Relaxed structures from a DFT study of S on As's site at the As core of the 90° Shockley partial in GaAs (F-43m)

They can include metastable forms and reference structures, such as a clean host or a free molecule. Learned potentials proposed many of the starting structures, and made any amorphous part.

The defect in the dipole's cell (As287Ga288S, charge -2, net moment 1 μB), relaxed in r2SCAN:
576
Lattice="19.6274 -19.6999 0.0151 21.968 19.6999 -0.0305 0 0 16.0337" pbc="T T T"
As 20.434 -16.826 0.022
Ga 22.723 -15.998 0.019
As 15.691 -13.518 0.016
As 22.622 -13.542 0.013
Ga 18.007 -12.702 0.017
As 10.98 -10.255 0.021
As 17.969 -10.242 0.012
As 24.866 -10.244 0.001
Ga 20.287 -9.429 0.009
As 20.315 -6.972 0.008
Ga 22.632 -6.151 0.004
Ga 29.465 -6.219 0.008
Ga 8.59 -6.121 0.021
Ga 15.696 -6.134 0.003
As 29.454 -3.792 0.008
As 8.496 -3.663 0.023
As 15.822 -3.678 -0.002
As 22.749 -3.694 0
As 36.191 -3.732 0.021
Ga 3.806 -2.871 0.021
Ga 18.182 -2.863 0.004
Ga 25.073 -2.868 0.001
As 18.527 -0.419 0.004
As 38.178 -0.417 -0.005
Ga 27.968 0.31 0.044
Ga 1.117 0.415 0.033
Ga 20.855 0.419 -0.006
Ga 35.855 0.43 -0.003
As 28.231 2.783 -0.015
As 21.15 2.87 -0.001
As 35.465 2.876 0.005
As 14.36 3.007 -0.007
Ga 23.493 3.692 0.003
Ga 37.774 3.723 -0.008
Ga 16.642 3.762 0.001
As 30.628 6.051 0.021
As 16.709 6.198 0.003
As 23.591 6.152 -0.001
Ga 19.004 7.001 -0.003
Ga 25.928 6.954 0.005
Ga 32.948 6.951 0.003
As 12.126 9.425 -0.015
As 19.018 9.449 -0.001
As 25.951 9.421 0
Ga 14.421 10.227 0.01
Ga 28.278 10.24 0.009
Ga 21.318 10.268 -0.005
As 14.387 12.666 0.035
As 21.274 12.723 -0.007
As 28.245 12.71 -0.004
Ga 16.66 13.517 0.002
Ga 23.579 13.54 -0.009
As 23.469 15.996 -0.014
Ga 18.827 16.822 -0.007
Ga 31.719 -2.966 0.088
As 3.455 -0.418 0.087
Ga 7.908 0.398 0.064
Ga 30.646 3.541 0.054
S 31.581 -0.612 0.156
Ga 13.88 0.626 0.274
Ga 11.639 0.615 1.308
Ga 12.17 -6.05 1.947
As 12.232 -3.567 1.855
As 10.97 2.937 1.9
Ga 8.706 7.023 1.947
As 16.986 -16.807 2.028
Ga 19.287 -15.984 2.028
As 19.173 -13.53 2.02
As 26.049 -13.502 1.992
Ga 14.504 -12.707 2.025
Ga 21.476 -12.715 2.016
As 21.433 -10.262 2.011
As 14.479 -10.234 2.014
As 28.306 -10.247 1.988
Ga 30.612 -9.474 2
Ga 9.815 -9.399 2.031
Ga 16.809 -9.414 2.019
Ga 23.732 -9.437 2.01
As 23.749 -6.992 2.008
As 30.589 -7.048 2.006
As 9.823 -6.903 2.019
As 16.838 -6.95 2.022
Ga 26.051 -6.183 2.003
Ga 32.862 -6.211 2.044
Ga 19.174 -6.142 2.015
As 5.021 -3.677 2.033
As 19.298 -3.684 2.019
As 26.125 -3.747 2.005
Ga 21.639 -2.855 2.006
Ga 28.401 -2.89 2.022
Ga 35.058 -2.891 2.029
Ga 14.675 -2.806 1.981
As 21.973 -0.409 1.993
As 34.775 -0.441 2.005
Ga 17.492 0.416 2.031
Ga 24.349 0.402 1.954
Ga 39.294 0.439 1.991
As 31.918 2.727 2.04
As 4.241 2.872 2.008
As 17.718 2.875 2.003
As 24.663 2.855 1.99
Ga 27.059 3.627 2.004
Ga 20.025 3.7 2.004
Ga 34.231 3.662 2.016
Ga 6.494 3.757 1.966
Ga 13.212 3.828 1.97
As 27.104 6.109 1.998
As 34.152 6.135 2.003
As 13.27 6.248 1.999
As 20.129 6.159 2
Ga 29.458 6.9 2.029
Ga 15.572 7.004 2.006
Ga 22.443 6.982 2.001
As 15.572 9.441 2.013
As 22.471 9.443 2
As 29.47 9.401 2.008
Ga 17.863 10.258 2.002
Ga 24.789 10.262 2
As 17.82 12.706 2.001
As 24.757 12.726 1.998
Ga 20.107 13.535 1.997
Ga 27.077 13.559 2.003
As 19.996 15.987 1.99
Ga 22.278 16.817 1.988
As 21.976 19.276 1.994
As 32.815 -3.768 2.097
Ga 7.34 -2.795 2.07
As 28.965 -0.547 2.063
As 15.202 -0.396 2.06
Ga 4.652 0.423 2.076
As 7.034 -0.339 2.21
Ga 32.394 0.277 2.189
As 11.75 -0.36 3.636
Ga 11.183 -2.749 3.915
Ga 9.859 3.808 3.929
As 9.848 6.24 3.943
As 20.442 -16.822 4.033
Ga 22.733 -15.994 4.031
As 15.697 -13.522 4.027
As 22.622 -13.543 4.021
Ga 18.012 -12.705 4.026
Ga 24.912 -12.716 4.012
As 10.979 -10.268 4.03
As 24.866 -10.271 4.01
As 17.974 -10.248 4.019
Ga 27.161 -9.462 3.999
Ga 13.299 -9.387 4.011
Ga 20.29 -9.433 4.017
As 20.319 -6.978 4.015
As 27.156 -7.033 4.006
As 13.315 -6.897 3.987
Ga 29.456 -6.27 4.015
Ga 22.632 -6.15 4.011
Ga 15.671 -6.105 4.024
Ga 8.667 -6.007 4.03
As 29.447 -3.869 4.002
As 22.745 -3.7 4.01
As 36.219 -3.735 4.013
As 15.766 -3.638 4.033
As 8.693 -3.498 4.036
Ga 3.78 -2.882 4.026
Ga 25.062 -2.876 4.008
Ga 18.148 -2.844 4.019
As 3.448 -0.424 4.028
As 25.366 -0.436 3.992
As 38.22 -0.41 3.999
Ga 27.725 0.285 3.957
Ga 1.131 0.421 4.014
Ga 14.048 0.4 4.048
Ga 20.858 0.42 4.019
Ga 35.902 0.438 3.961
As 28.191 2.753 4.008
As 14.286 2.875 3.957
As 21.161 2.872 4.002
As 35.466 2.877 4.018
As 7.576 3 3.995
Ga 16.581 3.692 4
Ga 23.505 3.688 3.992
Ga 37.774 3.722 4.006
As 30.629 6.001 4.027
As 16.68 6.15 4.005
As 23.603 6.155 3.997
Ga 32.942 6.933 4.009
Ga 12.138 7.033 4
Ga 18.982 6.97 4.003
Ga 25.94 6.968 3.993
As 19.005 9.424 4.002
As 25.972 9.444 3.998
As 12.126 9.459 4.002
Ga 14.424 10.249 4.012
Ga 21.306 10.253 4.003
Ga 28.306 10.279 4.002
As 14.392 12.686 4.024
As 21.264 12.709 4.001
As 28.304 12.77 3.999
Ga 16.671 13.518 4.004
Ga 23.567 13.529 4
As 23.45 15.985 3.996
Ga 18.848 16.827 3.996
Ga 31.677 -2.972 4.116
As 18.507 -0.401 4.075
Ga 30.639 3.46 4.055
As 31.367 -0.568 4.287
Ga 8.07 0.61 4.297
Ga 10.308 0.602 5.333
As 28.92 -0.53 5.904
As 10.944 2.926 5.909
As 16.979 -16.816 6.045
Ga 19.283 -15.99 6.041
As 19.171 -13.534 6.033
As 26.047 -13.502 6.029
Ga 14.503 -12.706 6.026
Ga 21.476 -12.716 6.028
As 21.433 -10.261 6.023
As 28.309 -10.253 6
As 14.479 -10.236 6.012
Ga 30.609 -9.463 6.023
Ga 9.813 -9.402 6.029
Ga 16.809 -9.422 6.02
Ga 23.734 -9.433 6.012
As 16.842 -6.963 6.014
As 23.754 -6.985 6.015
As 30.598 -7.039 6.025
As 9.82 -6.908 6.031
Ga 26.059 -6.175 6.009
Ga 12.165 -6.053 6.011
Ga 19.175 -6.15 6.016
As 4.995 -3.708 6.022
As 19.296 -3.696 6.012
As 26.143 -3.735 6.013
As 12.218 -3.564 6.008
Ga 21.632 -2.865 6.01
Ga 28.435 -2.899 5.984
Ga 35.077 -2.914 6.01
Ga 7.299 -2.815 6.02
As 34.874 -0.453 5.956
As 21.958 -0.419 6.015
Ga 24.281 0.421 5.987
Ga 39.322 0.431 6.005
As 4.236 2.876 6.024
As 17.696 2.872 6.01
As 24.64 2.867 5.999
Ga 13.234 3.721 5.97
Ga 20.019 3.689 6.002
Ga 27.021 3.664 5.975
Ga 34.236 3.666 6.035
Ga 6.5 3.757 6.025
As 27.09 6.134 5.999
As 34.155 6.138 6.014
As 13.258 6.171 5.986
As 20.124 6.151 6.006
Ga 29.445 6.915 6.004
Ga 8.711 7.01 5.964
Ga 15.552 6.982 6.005
Ga 22.442 6.97 6
As 15.563 9.428 6.012
As 22.467 9.431 6.004
As 29.464 9.41 6.005
Ga 17.861 10.24 6.004
Ga 24.786 10.247 6.002
As 17.824 12.687 6
As 24.747 12.708 6.002
Ga 20.108 13.531 6.006
Ga 27.064 13.535 5.998
As 20.002 15.986 6.003
Ga 22.286 16.822 6.006
As 22.024 19.286 6.012
Ga 32.884 -6.236 6.056
As 32.846 -3.808 6.083
Ga 14.629 -2.777 6.059
As 6.75 -0.404 6.102
Ga 4.471 0.411 6.068
Ga 17.315 0.426 6.072
As 31.923 2.757 6.107
As 14.921 -0.326 6.199
Ga 32.552 0.338 6.227
As 10.196 -0.387 7.642
Ga 10.805 -2.776 7.916
Ga 27.756 0.37 7.852
Ga 9.875 3.774 7.928
As 20.441 -16.826 8.047
Ga 22.728 -15.995 8.04
As 15.68 -13.53 8.036
As 22.628 -13.538 8.032
Ga 17.999 -12.709 8.036
Ga 24.908 -12.676 8.021
As 10.974 -10.263 8.038
As 17.964 -10.249 8.03
As 24.876 -10.234 8.018
Ga 13.304 -9.42 8.018
Ga 20.283 -9.433 8.026
Ga 27.179 -9.431 8.003
As 20.31 -6.976 8.025
As 27.192 -6.989 8.011
As 13.343 -6.945 7.994
Ga 22.627 -6.152 8.018
Ga 29.496 -6.192 8.023
Ga 8.589 -6.121 8.036
Ga 15.69 -6.138 8.021
As 36.215 -3.781 8.003
As 8.495 -3.663 8.039
As 15.815 -3.682 8.015
As 22.737 -3.697 8.019
As 29.536 -3.748 8.007
Ga 3.808 -2.875 8.043
Ga 18.174 -2.865 8.02
Ga 25.056 -2.865 7.999
As 18.517 -0.42 8.019
As 25.385 -0.422 7.978
As 38.236 -0.431 8.011
Ga 20.84 0.423 8.003
Ga 35.928 0.382 7.953
As 28.158 2.818 7.986
As 35.45 2.823 8.031
As 7.632 2.878 8.005
As 21.147 2.872 8.011
As 14.361 3.006 8.008
Ga 30.572 3.567 8.047
Ga 23.49 3.695 8.001
Ga 37.755 3.71 8.022
Ga 16.643 3.763 8.014
As 30.602 6.067 8.021
As 9.842 6.207 7.962
As 16.708 6.202 8.013
As 23.59 6.154 8.01
Ga 32.932 6.94 8.011
Ga 12.14 6.987 7.989
Ga 19.006 6.999 8.012
Ga 25.926 6.957 8.008
As 12.131 9.416 7.995
As 19.017 9.448 8.014
As 25.949 9.422 8.011
Ga 14.423 10.225 8.023
Ga 28.279 10.234 8.013
Ga 21.319 10.263 8.011
As 14.391 12.661 8.047
As 21.274 12.718 8.012
As 28.245 12.706 8.008
Ga 16.675 13.481 8.005
Ga 23.579 13.535 8.011
As 23.47 15.991 8.01
Ga 18.84 16.804 8.009
As 3.467 -0.421 8.118
Ga 1.135 0.416 8.078
Ga 7.907 0.397 8.082
Ga 31.841 -3.009 8.158
Ga 13.883 0.624 8.288
As 32.388 -0.626 8.595
Ga 11.641 0.613 9.324
As 34.653 -0.601 9.792
As 12.231 -3.567 9.872
As 28.694 -0.468 9.922
As 10.972 2.935 9.915
As 16.986 -16.818 10.045
Ga 19.288 -15.986 10.047
As 19.17 -13.533 10.037
As 26.048 -13.507 10.009
Ga 14.463 -12.75 10.038
Ga 21.475 -12.714 10.032
As 14.458 -10.265 10.03
As 21.435 -10.259 10.027
As 28.302 -10.259 10.003
Ga 30.611 -9.506 10.01
Ga 9.812 -9.398 10.044
Ga 16.792 -9.434 10.035
Ga 23.737 -9.43 10.024
As 30.594 -7.085 10.011
As 16.827 -6.965 10.039
As 23.758 -6.981 10.021
As 9.821 -6.903 10.035
Ga 19.163 -6.152 10.031
Ga 26.064 -6.169 10.011
Ga 12.168 -6.051 9.963
As 19.283 -3.692 10.036
As 26.145 -3.717 10.004
Ga 35.081 -3.011 10.015
Ga 21.62 -2.859 10.02
Ga 28.453 -2.927 10.005
Ga 14.673 -2.805 9.999
As 21.92 -0.409 10.022
Ga 24.265 0.423 9.981
Ga 39.272 0.426 10.03
As 4.245 2.869 10.027
As 17.719 2.878 10.019
As 24.631 2.867 10.011
Ga 34.143 3.556 10.018
Ga 20.028 3.702 10.022
Ga 27.014 3.656 10.008
Ga 6.496 3.753 9.984
Ga 13.214 3.825 9.986
As 27.088 6.128 10.017
As 34.096 6.064 10.012
As 13.271 6.243 10.015
As 20.13 6.16 10.019
Ga 29.441 6.917 10.036
Ga 8.705 7.013 9.962
Ga 15.573 7 10.021
Ga 22.445 6.98 10.019
As 15.573 9.436 10.029
As 22.471 9.44 10.019
As 29.463 9.411 10.023
Ga 17.864 10.252 10.022
Ga 24.791 10.257 10.019
As 17.818 12.699 10.024
As 24.758 12.72 10.018
Ga 20.106 13.526 10.018
Ga 27.078 13.553 10.02
As 19.994 15.979 10.015
Ga 22.276 16.813 10.012
As 21.962 19.271 10.029
Ga 32.878 -6.3 10.098
As 5.023 -3.682 10.053
Ga 7.34 -2.797 10.088
As 15.203 -0.395 10.079
Ga 4.658 0.42 10.102
Ga 17.492 0.418 10.051
As 31.696 2.746 10.102
As 32.838 -3.879 10.177
As 7.038 -0.341 10.231
Ga 30.965 0.368 10.308
As 11.751 -0.36 11.653
Ga 11.184 -2.749 11.933
Ga 27.639 0.37 11.933
Ga 35.666 0.402 11.948
Ga 9.86 3.803 11.946
As 20.446 -16.826 12.047
Ga 22.735 -15.997 12.047
As 15.673 -13.545 12.038
As 22.619 -13.546 12.036
Ga 17.995 -12.72 12.038
Ga 24.909 -12.722 12.027
As 10.976 -10.268 12.043
As 17.964 -10.26 12.034
As 24.859 -10.278 12.025
Ga 27.154 -9.478 12.012
Ga 13.296 -9.39 12.025
Ga 20.283 -9.44 12.031
As 20.315 -6.983 12.028
As 27.142 -7.049 12.016
As 13.313 -6.9 12.003
Ga 29.451 -6.337 12.012
Ga 22.628 -6.153 12.022
Ga 15.668 -6.108 12.041
Ga 8.668 -6.008 12.047
As 29.429 -3.931 11.993
As 22.739 -3.7 12.018
Ga 3.779 -2.885 12.045
Ga 25.055 -2.878 12.007
Ga 18.144 -2.845 12.039
As 25.323 -0.426 12.001
As 38.063 -0.426 11.97
Ga 1.122 0.416 12.039
As 28.146 2.805 12.035
As 14.287 2.876 11.975
As 21.157 2.873 12.027
As 35.414 2.852 12.012
As 7.577 2.997 12.013
Ga 16.583 3.692 12.018
Ga 23.499 3.695 12.025
Ga 37.75 3.695 12.005
As 16.681 6.149 12.023
As 9.848 6.233 11.959
As 23.601 6.159 12.023
Ga 32.936 6.935 12.022
Ga 12.138 7.022 12.017
Ga 18.982 6.971 12.024
Ga 25.939 6.968 12.027
As 12.125 9.446 12.019
As 19.004 9.427 12.026
As 25.972 9.442 12.022
Ga 14.43 10.212 12.044
Ga 21.306 10.251 12.024
Ga 28.305 10.279 12.025
As 21.263 12.708 12.023
As 28.305 12.769 12.019
Ga 16.668 13.503 12.034
Ga 23.567 13.526 12.019
As 23.449 15.982 12.017
Ga 18.829 16.821 12.01
As 36.205 -3.747 12.051
As 15.763 -3.64 12.051
As 8.694 -3.499 12.054
As 3.442 -0.428 12.05
As 18.499 -0.401 12.102
Ga 14.049 0.401 12.066
Ga 20.846 0.422 12.06
Ga 30.568 3.577 12.108
As 30.599 6.072 12.071
As 14.402 12.64 12.076
Ga 31.644 -3.055 12.16
Ga 8.074 0.608 12.316
As 31.102 -0.661 12.589
Ga 10.311 0.602 13.352
As 28.862 -0.624 13.786
As 10.944 2.926 13.928
As 16.968 -16.819 14.042
Ga 19.277 -15.997 14.046
As 19.163 -13.54 14.044
As 26.045 -13.505 14.045
Ga 14.504 -12.706 14.042
Ga 21.469 -12.723 14.041
As 21.427 -10.267 14.037
As 28.303 -10.26 14.016
As 14.479 -10.235 14.026
Ga 30.605 -9.477 14.038
Ga 9.814 -9.401 14.048
Ga 16.809 -9.423 14.036
Ga 23.728 -9.442 14.028
As 30.583 -7.053 14.044
As 16.844 -6.963 14.029
As 23.742 -6.994 14.028
As 9.822 -6.907 14.048
Ga 26.047 -6.197 14.022
Ga 12.166 -6.052 14.027
Ga 19.177 -6.15 14.032
As 26.103 -3.754 14.018
As 4.997 -3.709 14.039
As 19.302 -3.695 14.027
As 12.219 -3.564 14.026
Ga 28.408 -3.027 13.982
Ga 21.639 -2.864 14.029
Ga 35.047 -2.923 14.049
Ga 7.301 -2.816 14.037
As 34.763 -0.464 14.03
As 21.98 -0.419 14.043
Ga 24.313 0.419 14.043
Ga 39.225 0.42 13.992
As 4.237 2.874 14.039
As 17.695 2.872 14.031
As 24.639 2.868 14.035
Ga 13.234 3.722 13.989
Ga 20.017 3.69 14.027
Ga 27.017 3.651 14.046
Ga 34.231 3.678 14.046
Ga 6.5 3.755 14.041
As 27.092 6.126 14.038
As 34.152 6.146 14.026
As 13.257 6.171 14.008
As 20.124 6.151 14.027
Ga 8.709 7.005 13.98
Ga 15.555 6.971 14.029
Ga 22.441 6.972 14.026
As 15.568 9.414 14.044
As 22.468 9.432 14.026
As 29.461 9.423 14.038
Ga 17.858 10.247 14.031
Ga 24.786 10.247 14.025
As 17.817 12.699 14.036
As 24.748 12.708 14.021
Ga 20.103 13.538 14.025
Ga 27.065 13.534 14.017
As 19.989 15.996 14.02
Ga 22.275 16.826 14.019
As 21.962 19.286 14.009
Ga 32.869 -6.258 14.084
As 32.821 -3.82 14.126
Ga 14.629 -2.776 14.078
As 6.752 -0.405 14.118
Ga 4.474 0.411 14.082
Ga 17.311 0.426 14.097
As 31.919 2.774 14.104
Ga 29.438 6.936 14.064
As 14.918 -0.325 14.22
Ga 32.475 0.354 14.287
As 10.197 -0.387 15.66
Ga 10.806 -2.776 15.934
Ga 9.874 3.777 15.946
Ga 24.903 -12.683 16.036
Ga 13.311 -9.413 16.034
Ga 27.168 -9.445 16.02
As 27.167 -7.01 16.03
As 13.347 -6.939 16.009
As 25.52 -0.438 15.976
As 7.632 2.88 16.022
As 9.841 6.211 15.98
Ga 12.137 6.995 16.009
